Relaxed structures: LaKF4

Superlattices of LaKF4 and LuKF4 were built with (001) interfaces. Each has n planes of La and then n of Lu, and n was varied. Each stands free: its atoms and lattice relaxed, so the two kinds of layer share one in-plane lattice. The two pure crystals are given unstrained, in the same structure.

LaKF4 (P4/mmm), relaxed in LDA (GPAW):
{"group": "P4/mmm", "cell": {"a": 4.001, "c": 5.969}, "sites": [["F", "4i", 0, 0.5, 0.2792], ["K", "1a", 0, 0, 0], ["La", "1d", 0.5, 0.5, 0.5]]}

LaLuK2F8 (P4/mmm), 1 + 1 superlattice, unstable to distortion according to a learned potential, relaxed in LDA (GPAW):
{"group": "P4/mmm", "cell": {"a": 3.845, "c": 12.034}, "sites": [["F", "4i", 0, 0.5, 0.1], ["F", "4i", 0, 0.5, 0.3862], ["K", "2g", 0, 0, 0.243], ["La", "1d", 0.5, 0.5, 0.5], ["Lu", "1c", 0.5, 0.5, 0]]}

LaLuK2F8 (P4/mmm), 1 + 1 superlattice, unstable to distortion according to a learned potential, relaxed in r2SCAN (VASP):
{"group": "P4/mmm", "cell": {"a": 3.92, "c": 12.378}, "sites": [["F", "4i", 0, 0.5, 0.0987], ["F", "4i", 0, 0.5, 0.3886], ["K", "2g", 0, 0, 0.2435], ["La", "1d", 0.5, 0.5, 0.5], ["Lu", "1c", 0.5, 0.5, 0]]}

LaLuK2F8 (P4/mmm), 2 + 2 superlattice, relaxed in PBEsol (VASP):
{"group": "P4/mmm", "cell": {"a": 3.904, "c": 24.726}, "sites": [["F", "4i", 0, 0.5, 0.0726], ["F", "4i", 0, 0.5, 0.1713], ["F", "4i", 0, 0.5, 0.3166], ["F", "4i", 0, 0.5, 0.4274], ["K", "1a", 0, 0, 0], ["K", "1b", 0, 0, 0.5], ["K", "2g", 0, 0, 0.2439], ["La", "2h", 0.5, 0.5, 0.372], ["Lu", "2h", 0.5, 0.5, 0.122]]}

LuKF4 (P4/mmm), relaxed in LDA (GPAW):
{"group": "P4/mmm", "cell": {"a": 3.71, "c": 5.997}, "sites": [["F", "4i", 0, 0.5, 0.2953], ["K", "1a", 0, 0, 0], ["Lu", "1d", 0.5, 0.5, 0.5]]}

LuKF4 (P4/mmm), relaxed in r2SCAN (VASP):
{"group": "P4/mmm", "cell": {"a": 3.782, "c": 6.168}, "sites": [["F", "4i", 0, 0.5, 0.2984], ["K", "1a", 0, 0, 0], ["Lu", "1d", 0.5, 0.5, 0.5]]}
